Relaxed surfaces of Bi3ScO6 (R-3)

Miller indices refer to the conventional cell with roughly a = 10.1 Å, c = 11.0 Å. A slab's termination, or an adsorbate's site, needn't be the most stable one. Unless it was free, the lattice is the bulk crystal's, which may come from another functional.

A (10-11) slab (12 Bi, 24 O and 4 Sc atoms), relaxed in r2SCAN+rVV10 with the first 15 atoms held:
40
Lattice="6.8443 0 0 -0.6898 6.8095 0 0 0 27.6459" pbc="T T F"
Sc 5.465 6.046 11.422
O 3.484 5.341 11.619
Bi 4.004 3.19 11.816
O 5.681 1.18 12.101
O 1.839 2.754 12.751
Bi 1.315 5.459 13.108
O 5.967 5.622 13.429
Bi 5.299 0.618 14.217
O 2.555 0.236 14.423
O 4.108 2.674 14.545
Sc 2.043 2.26 14.805
O -0.023 1.846 15.066
O 1.53 4.284 15.188
Bi 5.63 3.902 15.394
O 4.273 5.708 16.182
Bi 5.486 1.151 7.576
O 3.32 0.89 7.749
O 4.723 3.131 7.902
O 0.524 2.456 8.249
Sc 2.682 2.781 8.323
Bi -0.38 4.398 8.46
O 1.994 4.683 8.658
O 4.848 6.799 9.37
Bi 2.566 6.464 9.709
O 2.925 2.29 10.203
O 5.941 4.218 10.494
Bi 0.686 2.087 11.107
O 0.535 6.798 11.154
Bi 2.077 5.836 16.612
O 2.408 1.78 16.782
O 5.185 3.108 17.386
Bi 6.674 1.422 17.73
O -0.011 5.609 18.066
O 2.811 4.509 18.265
Sc 4.743 5.32 18.358
Bi 3.291 2.4 18.552
O 5.009 0.466 18.656
O 0.843 2.561 19.229
Bi 0.475 4.542 19.871
O 5.281 4.356 20.005
